Relaxed crystal structures

Th3Sn2N2 (C2/m), relaxed in r2SCAN+rVV10:
{"group": "C2/m", "cell": {"a": 12.752, "b": 4.118, "c": 7.412, "beta": 117.48}, "sites": [["Th", "2a", 0, 0, 0], ["Th", "4i", 0.2065, 0, 0.7691], ["Sn", "4i", 0.4534, 0, 0.6416], ["N", "4i", 0.1999, 0, 0.0813]]}

Th3B2N3 (Cmmm), relaxed in r2SCAN+rVV10:
{"group": "Cmmm", "cell": {"a": 3.518, "b": 17.418, "c": 3.756}, "sites": [["Th", "2a", 0, 0, 0], ["Th", "4j", 0, 0.3446, 0.5], ["B", "4i", 0, 0.2256, 0], ["N", "2c", 0.5, 0, 0.5], ["N", "4i", 0, 0.1392, 0]]}

Th2OsSn (P21/m), relaxed in r2SCAN+rVV10:
{"group": "P2_1/m", "cell": {"a": 6.339, "b": 4.113, "c": 8.811, "beta": 109.29}, "sites": [["Th", "2e", 0.1612, 0.25, 0.3906], ["Th", "2e", 0.7431, 0.25, 0.9583], ["Os", "2e", 0.1106, 0.25, 0.8007], ["Sn", "2e", 0.6253, 0.25, 0.2989]]}

Th2OsSn (Fm-3m), relaxed in r2SCAN+rVV10:
{"group": "Fm-3m", "cell": {"a": 7.395}, "sites": [["Th", "8c", 0.25, 0.25, 0.25], ["Os", "4a", 0, 0, 0], ["Sn", "4b", 0.5, 0.5, 0.5]]}

Th2OsSn (P4/mmm), relaxed in r2SCAN+rVV10:
{"group": "P4/mmm", "cell": {"a": 3.359, "c": 8.852}, "sites": [["Os", "1a", 0, 0, 0], ["Sn", "1b", 0, 0, 0.5], ["Th", "2h", 0.5, 0.5, 0.2133]]}

CaTh3N4 (Pm-3m), relaxed in r2SCAN+rVV10:
{"group": "Pm-3m", "cell": {"a": 5.11}, "sites": [["Ca", "1a", 0, 0, 0], ["Th", "3c", 0, 0.5, 0.5], ["N", "1b", 0.5, 0.5, 0.5], ["N", "3d", 0.5, 0, 0]]}

CaTh3N4 (Pm-3m), relaxed in r2SCAN:
{"group": "Pm-3m", "cell": {"a": 5.123}, "sites": [["Ca", "1a", 0, 0, 0], ["Th", "3c", 0, 0.5, 0.5], ["N", "1b", 0.5, 0.5, 0.5], ["N", "3d", 0.5, 0, 0]]}

LaTh3N4 (Cmmm), relaxed in r2SCAN+rVV10:
{"group": "Cmmm", "cell": {"a": 7.33, "b": 10.371, "c": 3.666}, "sites": [["La", "2a", 0, 0, 0], ["Th", "2b", 0.5, 0, 0], ["Th", "4f", 0.25, 0.25, 0.5], ["N", "4h", 0.2661, 0, 0.5], ["N", "4i", 0, 0.2573, 0]]}

Th2Cu2Sn (Cmmm), relaxed in r2SCAN+rVV10:
{"group": "Cmmm", "cell": {"a": 4.417, "b": 13.861, "c": 3.694}, "sites": [["Th", "4i", 0, 0.1321, 0], ["Cu", "4j", 0, 0.298, 0.5], ["Sn", "2c", 0.5, 0, 0.5]]}

Th2Cu2Sn (P4/mbm), relaxed in r2SCAN+rVV10:
{"group": "P4/mbm", "cell": {"a": 7.177, "c": 4.357}, "sites": [["Th", "4h", 0.1727, 0.6727, 0.5], ["Cu", "4g", 0.3777, 0.8777, 0], ["Sn", "2a", 0, 0, 0]]}

Th3B2C3 (P2/m), relaxed in r2SCAN+rVV10:
{"group": "P2/m", "cell": {"a": 3.725, "b": 3.786, "c": 9.23, "beta": 99.81}, "sites": [["Th", "1a", 0, 0, 0], ["Th", "2n", 0.6218, 0.5, 0.3023], ["B", "2m", 0.1429, 0, 0.4405], ["C", "1e", 0.5, 0.5, 0], ["C", "2m", 0.1159, 0, 0.2758]]}

Th3B2C3 (Cmmm), relaxed in r2SCAN+rVV10:
{"group": "Cmmm", "cell": {"a": 3.617, "b": 18.172, "c": 3.815}, "sites": [["Th", "2a", 0, 0, 0], ["Th", "4j", 0, 0.3477, 0.5], ["B", "4i", 0, 0.2239, 0], ["C", "2c", 0.5, 0, 0.5], ["C", "4i", 0, 0.1391, 0]]}

CaTh3N4 (Cmmm), relaxed in r2SCAN+rVV10:
{"group": "Cmmm", "cell": {"a": 7.229, "b": 10.21, "c": 3.645}, "sites": [["Ca", "2a", 0, 0, 0], ["Th", "2b", 0.5, 0, 0], ["Th", "4f", 0.25, 0.25, 0.5], ["N", "4h", 0.2616, 0, 0.5], ["N", "4i", 0, 0.252, 0]]}
